Relaxed structures from a DFT study of the reaction Cl* + H* → HCl(g) (recombinative desorption) at neighbouring atoms of two dimers in one row (Si-Cl and Si-H) on otherwise H-covered Ge(001)-2×1, with its top layer of Si

They can include metastable forms and reference structures, such as a clean host or a free molecule. Learned potentials proposed many of the starting structures, and made any amorphous part.

A slab (ClGe96H47Si16), relaxed in r2SCAN+rVV10 with the first 64 atoms held:
160
Lattice="16.001 0 0 0 16.001 0 0 0 25" pbc="T T F"
H 2 0.829 6
H 6 0.829 6
H 10.001 0.829 6
H 14.001 0.829 6
H 2 3.171 6
H 6 3.171 6
H 10.001 3.171 6
H 14.001 3.171 6
H 2 4.829 6
H 6 4.829 6
H 10.001 4.829 6
H 14.001 4.829 6
H 2 7.171 6
H 6 7.171 6
H 10.001 7.171 6
H 14.001 7.171 6
H 2 8.83 6
H 6 8.83 6
H 10.001 8.83 6
H 14.001 8.83 6
H 2 11.172 6
H 6 11.172 6
H 10.001 11.172 6
H 14.001 11.172 6
H 2 12.83 6
H 6 12.83 6
H 10.001 12.83 6
H 14.001 12.83 6
H 2 15.172 6
H 6 15.172 6
H 10.001 15.172 6
H 14.001 15.172 6
Ge 2 2 7
Ge 6 2 7
Ge 10.001 2 7
Ge 14.001 2 7
Ge 2 6 7
Ge 6 6 7
Ge 10.001 6 7
Ge 14.001 6 7
Ge 2 10.001 7
Ge 6 10.001 7
Ge 10.001 10.001 7
Ge 14.001 10.001 7
Ge 2 14.001 7
Ge 6 14.001 7
Ge 10.001 14.001 7
Ge 14.001 14.001 7
Ge 0 2 8.414
Ge 4 2 8.414
Ge 8.001 2 8.414
Ge 12.001 2 8.414
Ge 0 6 8.414
Ge 4 6 8.414
Ge 8.001 6 8.414
Ge 12.001 6 8.414
Ge 0 10.001 8.414
Ge 4 10.001 8.414
Ge 8.001 10.001 8.414
Ge 12.001 10.001 8.414
Ge 0 14.001 8.414
Ge 4 14.001 8.414
Ge 8.001 14.001 8.414
Ge 12.001 14.001 8.414
Ge 4.037 0 9.823
Ge 7.964 0 9.823
Ge 12.037 0 9.823
Ge 15.964 0 9.823
Ge 4.035 4 9.821
Ge 7.963 4.001 9.822
Ge 12.037 4 9.823
Ge 15.964 4 9.822
Ge 4.036 8 9.822
Ge 7.963 8.001 9.822
Ge 12.04 8 9.822
Ge 15.965 8.001 9.822
Ge 4.035 12.001 9.821
Ge 7.963 12.001 9.822
Ge 12.037 12 9.823
Ge 15.964 12.001 9.822
Ge 2 0 11.137
Ge 10 0 11.137
Ge 2 4 11.137
Ge 10 4.001 11.137
Ge 2 8 11.137
Ge 10.002 8.001 11.132
Ge 1.999 12.001 11.137
Ge 10 12 11.137
Ge 6.001 0 11.333
Ge 14.001 0 11.333
Ge 5.998 3.998 11.33
Ge 14.001 4 11.332
Ge 5.999 8 11.331
Ge 14.002 8.001 11.333
Ge 5.998 12.003 11.33
Ge 14.001 12.001 11.332
Ge 2 2 12.495
Ge 10 2.001 12.496
Ge 2.001 6 12.495
Ge 10.004 6.004 12.495
Ge 2.001 10.001 12.495
Ge 10.004 9.997 12.495
Ge 2 14.001 12.495
Ge 10 14.001 12.496
Ge 6 2 12.798
Ge 14.001 2 12.798
Ge 5.995 5.999 12.793
Ge 14.004 5.999 12.798
Ge 5.994 10.002 12.793
Ge 14.005 10.002 12.798
Ge 6 14.001 12.798
Ge 14.001 14.001 12.798
Ge 0.135 2 14.079
Ge 3.865 2 14.079
Ge 8.134 2.002 14.08
Ge 11.866 2.001 14.08
Ge 0.137 6 14.079
Ge 3.865 6 14.08
Ge 8.128 5.992 14.071
Ge 11.871 5.998 14.08
Ge 0.137 10 14.079
Ge 3.865 10.001 14.08
Ge 8.128 10.009 14.071
Ge 11.871 10.003 14.08
Ge 0.135 14.001 14.079
Ge 3.865 14.001 14.079
Ge 8.135 14 14.08
Ge 11.866 14.001 14.079
Si 8.797 8 15.244
Si 0.795 0 15.273
Si 3.205 0 15.273
Si 8.795 0 15.274
Si 11.204 0 15.274
Si 0.796 4 15.273
Si 3.205 4 15.274
Si 8.796 4.001 15.277
Si 11.205 4.001 15.276
Si 0.799 8 15.274
Si 3.208 8.001 15.276
Si 11.213 8.001 15.268
Si 0.796 12.001 15.274
Si 3.206 12.001 15.274
Si 8.796 12.001 15.277
Si 11.205 12.001 15.276
H 0.296 0 16.681
H 3.703 0.001 16.681
H 8.297 -0.001 16.682
H 11.703 0.001 16.681
H 0.296 4 16.68
H 3.705 4 16.682
H 8.293 4.006 16.682
H 11.704 4.002 16.683
H 0.299 8 16.681
H 3.707 8.001 16.683
H 11.669 8.001 16.69
H 0.297 12 16.681
H 3.705 12.002 16.681
H 8.292 11.996 16.681
H 11.704 12 16.683
Cl 8.097 7.999 17.208

A slab (Ge96H46Si16), relaxed in r2SCAN+rVV10 with the first 64 atoms held:
158
Lattice="16.001 0 0 0 16.001 0 0 0 25" pbc="T T F"
H 2 0.829 6
H 6 0.829 6
H 10.001 0.829 6
H 14.001 0.829 6
H 2 3.171 6
H 6 3.171 6
H 10.001 3.171 6
H 14.001 3.171 6
H 2 4.829 6
H 6 4.829 6
H 10.001 4.829 6
H 14.001 4.829 6
H 2 7.171 6
H 6 7.171 6
H 10.001 7.171 6
H 14.001 7.171 6
H 2 8.83 6
H 6 8.83 6
H 10.001 8.83 6
H 14.001 8.83 6
H 2 11.172 6
H 6 11.172 6
H 10.001 11.172 6
H 14.001 11.172 6
H 2 12.83 6
H 6 12.83 6
H 10.001 12.83 6
H 14.001 12.83 6
H 2 15.172 6
H 6 15.172 6
H 10.001 15.172 6
H 14.001 15.172 6
Ge 2 2 7
Ge 6 2 7
Ge 10.001 2 7
Ge 14.001 2 7
Ge 2 6 7
Ge 6 6 7
Ge 10.001 6 7
Ge 14.001 6 7
Ge 2 10.001 7
Ge 6 10.001 7
Ge 10.001 10.001 7
Ge 14.001 10.001 7
Ge 2 14.001 7
Ge 6 14.001 7
Ge 10.001 14.001 7
Ge 14.001 14.001 7
Ge 0 2 8.414
Ge 4 2 8.414
Ge 8.001 2 8.414
Ge 12.001 2 8.414
Ge 0 6 8.414
Ge 4 6 8.414
Ge 8.001 6 8.414
Ge 12.001 6 8.414
Ge 0 10.001 8.414
Ge 4 10.001 8.414
Ge 8.001 10.001 8.414
Ge 12.001 10.001 8.414
Ge 0 14.001 8.414
Ge 4 14.001 8.414
Ge 8.001 14.001 8.414
Ge 12.001 14.001 8.414
Ge 4.042 0 9.826
Ge 7.963 0.001 9.824
Ge 12.04 0.001 9.823
Ge 15.965 0 9.823
Ge 4.031 3.999 9.816
Ge 7.959 4 9.817
Ge 12.046 4.001 9.819
Ge 15.968 4 9.819
Ge 4.038 8.004 9.821
Ge 7.965 8.003 9.822
Ge 12.056 8.002 9.816
Ge 15.97 8.002 9.821
Ge 4.031 12.003 9.82
Ge 7.954 11.997 9.83
Ge 12.022 11.989 9.844
Ge 15.96 12.003 9.822
Ge 2.002 -0.001 11.136
Ge 2 4 11.137
Ge 10.001 3.97 11.12
Ge 2.004 8.005 11.138
Ge 10.015 7.995 11.119
Ge 1.996 12.007 11.135
Ge 10.002 15.986 11.132
Ge 9.971 11.989 11.176
Ge 5.992 3.991 11.318
Ge 14.009 3.996 11.328
Ge 6.003 8.018 11.332
Ge 14.012 8.01 11.336
Ge 5.988 12.024 11.333
Ge 14.001 12.011 11.336
Ge 6.006 15.995 11.34
Ge 14.003 15.998 11.333
Ge 2.002 2 12.495
Ge 10.004 1.986 12.493
Ge 2.004 6.002 12.492
Ge 10.039 5.989 12.456
Ge 2.001 10.007 12.493
Ge 2.002 14.004 12.499
Ge 9.988 14.001 12.514
Ge 10.039 9.945 12.554
Ge 6.002 2.003 12.796
Ge 14.005 1.999 12.796
Ge 5.973 6.001 12.762
Ge 14.025 6 12.784
Ge 5.988 10.024 12.797
Ge 14.019 10.015 12.8
Ge 6.03 14.008 12.826
Ge 13.99 14.005 12.81
Ge 8.112 5.99 14.018
Ge 0.138 2.001 14.079
Ge 3.868 2 14.078
Ge 8.138 2.012 14.075
Ge 11.871 1.999 14.075
Ge 0.145 6.003 14.081
Ge 3.865 6.002 14.079
Ge 11.895 5.998 14.057
Ge 0.145 10.009 14.083
Ge 3.861 10.014 14.08
Ge 11.918 10.067 14.126
Ge 0.133 14.004 14.079
Ge 3.874 14.005 14.076
Ge 8.16 13.957 14.128
Ge 11.855 13.993 14.092
Ge 8.071 10.214 14.162
Si 8.886 8.1 14.828
Si 11.25 8.022 15.215
Si 0.798 0.001 15.274
Si 3.207 0.001 15.274
Si 8.788 0.007 15.269
Si 11.199 0.005 15.272
Si 0.8 4.001 15.273
Si 3.209 4 15.272
Si 8.819 4.023 15.255
Si 11.224 4.011 15.261
Si 0.804 8.005 15.272
Si 3.213 8.007 15.27
Si 0.798 12.009 15.278
Si 3.207 12.013 15.279
Si 11.129 12.031 15.318
Si 8.697 12.074 15.612
H 0.299 0.005 16.682
H 3.707 0.006 16.681
H 8.304 0.037 16.682
H 11.702 0.019 16.678
H 0.302 4.004 16.681
H 3.71 4.005 16.679
H 11.71 4.024 16.672
H 8.298 4.063 16.653
H 0.307 8.001 16.681
H 3.714 8.003 16.677
H 11.525 7.952 16.682
H 0.297 12.003 16.684
H 3.708 12.006 16.685
H 11.78 12.031 16.664

A slab (Ge96H46Si16), relaxed in r2SCAN+rVV10 with the first 64 atoms held:
158
Lattice="16.001 0 0 0 16.001 0 0 0 25" pbc="T T F"
H 2 0.829 6
H 6 0.829 6
H 10.001 0.829 6
H 14.001 0.829 6
H 2 3.171 6
H 6 3.171 6
H 10.001 3.171 6
H 14.001 3.171 6
H 2 4.829 6
H 6 4.829 6
H 10.001 4.829 6
H 14.001 4.829 6
H 2 7.171 6
H 6 7.171 6
H 10.001 7.171 6
H 14.001 7.171 6
H 2 8.83 6
H 6 8.83 6
H 10.001 8.83 6
H 14.001 8.83 6
H 2 11.172 6
H 6 11.172 6
H 10.001 11.172 6
H 14.001 11.172 6
H 2 12.83 6
H 6 12.83 6
H 10.001 12.83 6
H 14.001 12.83 6
H 2 15.172 6
H 6 15.172 6
H 10.001 15.172 6
H 14.001 15.172 6
Ge 2 2 7
Ge 6 2 7
Ge 10.001 2 7
Ge 14.001 2 7
Ge 2 6 7
Ge 6 6 7
Ge 10.001 6 7
Ge 14.001 6 7
Ge 2 10.001 7
Ge 6 10.001 7
Ge 10.001 10.001 7
Ge 14.001 10.001 7
Ge 2 14.001 7
Ge 6 14.001 7
Ge 10.001 14.001 7
Ge 14.001 14.001 7
Ge 0 2 8.414
Ge 4 2 8.414
Ge 8.001 2 8.414
Ge 12.001 2 8.414
Ge 0 6 8.414
Ge 4 6 8.414
Ge 8.001 6 8.414
Ge 12.001 6 8.414
Ge 0 10.001 8.414
Ge 4 10.001 8.414
Ge 8.001 10.001 8.414
Ge 12.001 10.001 8.414
Ge 0 14.001 8.414
Ge 4 14.001 8.414
Ge 8.001 14.001 8.414
Ge 12.001 14.001 8.414
Ge 4.031 0.001 9.816
Ge 7.959 0 9.817
Ge 12.045 -0.001 9.819
Ge 15.966 0.001 9.819
Ge 4.042 4 9.825
Ge 7.965 4 9.824
Ge 12.04 3.999 9.822
Ge 15.964 4 9.823
Ge 4.033 7.998 9.821
Ge 7.955 8.005 9.83
Ge 12.021 8.011 9.842
Ge 15.958 7.999 9.822
Ge 4.04 11.997 9.821
Ge 7.967 11.998 9.823
Ge 12.055 11.999 9.816
Ge 15.968 11.999 9.821
Ge 2 0.001 11.136
Ge 10 0.029 11.12
Ge 2.002 4.001 11.134
Ge 10.004 4.018 11.132
Ge 1.996 7.994 11.134
Ge 2.004 11.996 11.136
Ge 10.015 12.003 11.123
Ge 9.972 8.014 11.175
Ge 5.992 0.009 11.319
Ge 14.008 0.003 11.329
Ge 6.006 4.007 11.339
Ge 14.002 4.004 11.333
Ge 5.989 7.979 11.334
Ge 13.999 7.991 11.336
Ge 6.004 11.982 11.333
Ge 14.01 11.991 11.336
Ge 2.001 2.001 12.493
Ge 10.003 2.015 12.491
Ge 2.001 5.998 12.497
Ge 9.985 6.002 12.514
Ge 2.001 9.994 12.492
Ge 2.003 13.999 12.49
Ge 10.036 14.01 12.457
Ge 10.035 10.053 12.557
Ge 6.002 1.998 12.795
Ge 14.003 2.001 12.796
Ge 6.032 5.994 12.825
Ge 13.985 5.996 12.81
Ge 5.993 9.978 12.8
Ge 14.013 9.986 12.803
Ge 5.976 14 12.763
Ge 14.021 14 12.784
Ge 8.112 14.009 14.02
Ge 0.137 2 14.077
Ge 3.868 2.001 14.075
Ge 8.138 1.991 14.074
Ge 11.868 2.003 14.075
Ge 0.131 5.997 14.076
Ge 3.874 5.997 14.073
Ge 11.85 6.013 14.094
Ge 8.159 6.053 14.129
Ge 11.913 9.935 14.13
Ge 0.143 9.993 14.08
Ge 3.862 9.988 14.077
Ge 0.143 13.998 14.078
Ge 3.865 13.999 14.077
Ge 11.891 14.001 14.059
Ge 8.076 9.789 14.168
Si 8.877 11.904 14.853
Si 11.243 11.979 15.22
Si 0.799 -0.001 15.27
Si 3.209 0.001 15.269
Si 0.797 3.999 15.272
Si 3.207 4.001 15.271
Si 8.784 3.999 15.266
Si 11.195 3.998 15.271
Si 0.799 7.992 15.275
Si 3.208 7.99 15.276
Si 11.121 7.974 15.323
Si 0.803 11.996 15.27
Si 3.213 11.994 15.267
Si 8.815 15.979 15.253
Si 11.221 15.991 15.26
Si 8.69 7.931 15.626
H 0.298 3.995 16.679
H 3.706 3.997 16.678
H 8.3 3.965 16.679
H 11.699 3.984 16.677
H 0.297 7.997 16.681
H 3.71 7.998 16.681
H 11.771 7.974 16.669
H 0.308 11.999 16.678
H 3.712 11.998 16.674
H 11.536 12.048 16.683
H 8.297 15.941 16.652
H 0.301 15.996 16.678
H 3.709 15.998 16.677
H 11.708 15.981 16.671

A slab (Ge96H48Si16), relaxed in r2SCAN+rVV10 with the first 64 atoms held:
160
Lattice="16.001 0 0 0 16.001 0 0 0 25" pbc="T T F"
H 2 0.829 6
H 6 0.829 6
H 10.001 0.829 6
H 14.001 0.829 6
H 2 3.171 6
H 6 3.171 6
H 10.001 3.171 6
H 14.001 3.171 6
H 2 4.829 6
H 6 4.829 6
H 10.001 4.829 6
H 14.001 4.829 6
H 2 7.171 6
H 6 7.171 6
H 10.001 7.171 6
H 14.001 7.171 6
H 2 8.83 6
H 6 8.83 6
H 10.001 8.83 6
H 14.001 8.83 6
H 2 11.172 6
H 6 11.172 6
H 10.001 11.172 6
H 14.001 11.172 6
H 2 12.83 6
H 6 12.83 6
H 10.001 12.83 6
H 14.001 12.83 6
H 2 15.172 6
H 6 15.172 6
H 10.001 15.172 6
H 14.001 15.172 6
Ge 2 2 7
Ge 6 2 7
Ge 10.001 2 7
Ge 14.001 2 7
Ge 2 6 7
Ge 6 6 7
Ge 10.001 6 7
Ge 14.001 6 7
Ge 2 10.001 7
Ge 6 10.001 7
Ge 10.001 10.001 7
Ge 14.001 10.001 7
Ge 2 14.001 7
Ge 6 14.001 7
Ge 10.001 14.001 7
Ge 14.001 14.001 7
Ge 0 2 8.414
Ge 4 2 8.414
Ge 8.001 2 8.414
Ge 12.001 2 8.414
Ge 0 6 8.414
Ge 4 6 8.414
Ge 8.001 6 8.414
Ge 12.001 6 8.414
Ge 0 10.001 8.414
Ge 4 10.001 8.414
Ge 8.001 10.001 8.414
Ge 12.001 10.001 8.414
Ge 0 14.001 8.414
Ge 4 14.001 8.414
Ge 8.001 14.001 8.414
Ge 12.001 14.001 8.414
Ge 4.037 0 9.822
Ge 7.964 0 9.822
Ge 12.038 0 9.822
Ge 15.964 0 9.822
Ge 4.037 4 9.822
Ge 7.964 4 9.822
Ge 12.037 4 9.822
Ge 15.964 4 9.822
Ge 4.037 8 9.822
Ge 7.964 8.001 9.822
Ge 12.037 8.001 9.822
Ge 15.964 8.001 9.822
Ge 4.037 12.001 9.822
Ge 7.964 12.001 9.822
Ge 12.038 12.001 9.822
Ge 15.964 12.001 9.822
Ge 2 0 11.136
Ge 10.001 0 11.136
Ge 2 4 11.136
Ge 10 4.001 11.136
Ge 2 8 11.136
Ge 10.001 8.001 11.136
Ge 2 12 11.136
Ge 10.001 12.001 11.136
Ge 6 0 11.332
Ge 14.001 0 11.332
Ge 6 4.001 11.332
Ge 14.001 4.001 11.332
Ge 6 8 11.332
Ge 14.001 8.001 11.332
Ge 6 12 11.332
Ge 14.001 12 11.332
Ge 2 2 12.495
Ge 10 2.001 12.495
Ge 2 6 12.495
Ge 10.001 6.001 12.495
Ge 2 10 12.494
Ge 10.001 10.001 12.495
Ge 2 14.001 12.494
Ge 10.001 14.001 12.494
Ge 6 2 12.797
Ge 14.001 2 12.797
Ge 6.001 6 12.797
Ge 14.001 6.001 12.798
Ge 6.001 10 12.797
Ge 14.001 10.001 12.797
Ge 6 14 12.797
Ge 14.001 14.001 12.797
Ge 0.135 2 14.078
Ge 3.866 2 14.078
Ge 8.135 2.001 14.079
Ge 11.866 2 14.078
Ge 0.135 6 14.078
Ge 3.866 6 14.078
Ge 8.135 6 14.078
Ge 11.866 6 14.079
Ge 0.135 10 14.078
Ge 3.866 10 14.078
Ge 8.135 9.999 14.078
Ge 11.866 10 14.079
Ge 0.135 14 14.078
Ge 3.866 14 14.078
Ge 8.135 14 14.078
Ge 11.866 14.001 14.078
Si 0.796 0 15.272
Si 3.205 0 15.272
Si 8.796 -0.001 15.272
Si 11.205 0 15.272
Si 0.795 4 15.273
Si 3.205 4 15.273
Si 8.796 4.001 15.274
Si 11.205 4 15.273
Si 0.796 8 15.273
Si 3.205 8 15.273
Si 8.795 8 15.273
Si 11.205 8 15.273
Si 0.796 12 15.272
Si 3.206 12 15.272
Si 8.796 12 15.271
Si 11.205 12.001 15.272
H 0.297 -0.001 16.68
H 3.704 0 16.68
H 8.297 -0.001 16.68
H 11.704 0 16.68
H 0.297 4 16.681
H 3.703 4.001 16.681
H 8.298 4.001 16.682
H 11.703 4.001 16.681
H 0.297 8 16.681
H 3.703 8.001 16.68
H 8.296 7.999 16.68
H 11.702 8.001 16.681
H 0.299 12 16.68
H 3.704 12.001 16.68
H 8.297 12 16.679
H 11.702 12.001 16.681

A slab (Ge96H46Si16), relaxed in r2SCAN+rVV10 with the first 64 atoms held:
158
Lattice="16.001 0 0 0 16.001 0 0 0 25" pbc="T T F"
H 2 0.829 6
H 6 0.829 6
H 10.001 0.829 6
H 14.001 0.829 6
H 2 3.171 6
H 6 3.171 6
H 10.001 3.171 6
H 14.001 3.171 6
H 2 4.829 6
H 6 4.829 6
H 10.001 4.829 6
H 14.001 4.829 6
H 2 7.171 6
H 6 7.171 6
H 10.001 7.171 6
H 14.001 7.171 6
H 2 8.83 6
H 6 8.83 6
H 10.001 8.83 6
H 14.001 8.83 6
H 2 11.172 6
H 6 11.172 6
H 10.001 11.172 6
H 14.001 11.172 6
H 2 12.83 6
H 6 12.83 6
H 10.001 12.83 6
H 14.001 12.83 6
H 2 15.172 6
H 6 15.172 6
H 10.001 15.172 6
H 14.001 15.172 6
Ge 2 2 7
Ge 6 2 7
Ge 10.001 2 7
Ge 14.001 2 7
Ge 2 6 7
Ge 6 6 7
Ge 10.001 6 7
Ge 14.001 6 7
Ge 2 10.001 7
Ge 6 10.001 7
Ge 10.001 10.001 7
Ge 14.001 10.001 7
Ge 2 14.001 7
Ge 6 14.001 7
Ge 10.001 14.001 7
Ge 14.001 14.001 7
Ge 0 2 8.414
Ge 4 2 8.414
Ge 8.001 2 8.414
Ge 12.001 2 8.414
Ge 0 6 8.414
Ge 4 6 8.414
Ge 8.001 6 8.414
Ge 12.001 6 8.414
Ge 0 10.001 8.414
Ge 4 10.001 8.414
Ge 8.001 10.001 8.414
Ge 12.001 10.001 8.414
Ge 0 14.001 8.414
Ge 4 14.001 8.414
Ge 8.001 14.001 8.414
Ge 12.001 14.001 8.414
Ge 4.037 0 9.821
Ge 7.965 0 9.822
Ge 12.039 0 9.821
Ge 15.964 0.001 9.821
Ge 4.037 4 9.821
Ge 7.965 4 9.822
Ge 12.039 4 9.821
Ge 15.964 4 9.821
Ge 4.037 8 9.822
Ge 7.966 8.001 9.825
Ge 12.035 8.001 9.825
Ge 15.962 8 9.822
Ge 4.037 12.001 9.822
Ge 7.966 12 9.825
Ge 12.034 12 9.826
Ge 15.962 12.001 9.822
Ge 2 0 11.135
Ge 10.003 0.001 11.134
Ge 2 4 11.135
Ge 10.002 3.999 11.134
Ge 1.999 8 11.134
Ge 9.998 8.003 11.147
Ge 1.999 12.001 11.134
Ge 9.998 11.999 11.147
Ge 6 0.001 11.33
Ge 14.002 0.001 11.33
Ge 6 3.999 11.329
Ge 14.002 4 11.33
Ge 6 8 11.331
Ge 14.001 8 11.333
Ge 6 12.001 11.331
Ge 14 12.001 11.334
Ge 2 2 12.493
Ge 10.001 2 12.49
Ge 1.999 6 12.493
Ge 10.004 6 12.496
Ge 1.998 10.001 12.492
Ge 10.012 10.001 12.519
Ge 1.999 14.001 12.493
Ge 10.004 14.001 12.498
Ge 6.001 2 12.796
Ge 14 2 12.796
Ge 5.997 5.999 12.794
Ge 13.999 5.998 12.797
Ge 5.994 10.001 12.796
Ge 14.001 10.001 12.799
Ge 5.997 14.002 12.794
Ge 13.999 14.004 12.797
Ge 0.134 2 14.076
Ge 3.866 2 14.076
Ge 8.137 2 14.074
Ge 11.865 2 14.076
Ge 0.134 6 14.075
Ge 3.864 6 14.075
Ge 8.127 5.997 14.078
Ge 11.869 5.999 14.082
Ge 0.135 10.001 14.075
Ge 3.862 10.001 14.076
Ge 8.113 10.001 14.099
Ge 11.882 10.001 14.1
Ge 0.134 14.001 14.075
Ge 3.864 14.001 14.075
Ge 8.127 14.003 14.078
Ge 11.869 14.002 14.082
Si 0.795 0 15.27
Si 3.205 0 15.27
Si 8.794 0.002 15.269
Si 11.204 0.002 15.272
Si 0.795 4 15.27
Si 3.205 4 15.27
Si 8.795 3.998 15.269
Si 11.204 3.999 15.271
Si 0.795 8 15.269
Si 3.205 8 15.27
Si 8.798 7.995 15.252
Si 11.201 7.997 15.274
Si 0.796 12.001 15.269
Si 3.205 12.001 15.27
Si 8.799 12.007 15.252
Si 11.202 12.005 15.275
H 0.296 -0.001 16.678
H 3.704 0.001 16.678
H 8.294 0.005 16.676
H 11.701 0.006 16.679
H 0.296 4 16.678
H 3.704 4.001 16.678
H 8.295 3.995 16.676
H 11.702 3.996 16.679
H 0.296 8 16.677
H 3.704 8.001 16.677
H 11.702 7.987 16.68
H 0.297 12 16.677
H 3.705 12.001 16.677
H 11.703 12.015 16.681
